Relaxed crystal structures

VIr3 (P63/mmc), relaxed in r2SCAN:
{"group": "P6_3/mmc", "cell": {"a": 5.424, "c": 4.324}, "sites": [["V", "2c", "1/3", "2/3", 0.25], ["Ir", "6h", 0.8325, 0.665, 0.25]]}

NbIr3 (P63/mmc), relaxed in r2SCAN:
{"group": "P6_3/mmc", "cell": {"a": 5.545, "c": 4.452}, "sites": [["Nb", "2c", "1/3", "2/3", 0.25], ["Ir", "6h", 0.8362, 0.6724, 0.25]]}

Ir3Zn (P63/mmc), relaxed in r2SCAN:
{"group": "P6_3/mmc", "cell": {"a": 5.449, "c": 4.385}, "sites": [["Zn", "2c", "1/3", "2/3", 0.25], ["Ir", "6h", 0.8314, 0.6628, 0.25]]}

FeIr3 (P63/mmc), relaxed in r2SCAN:
{"group": "P6_3/mmc", "cell": {"a": 5.411, "c": 4.337}, "sites": [["Fe", "2c", "1/3", "2/3", 0.25], ["Ir", "6h", 0.8308, 0.6616, 0.25]]}
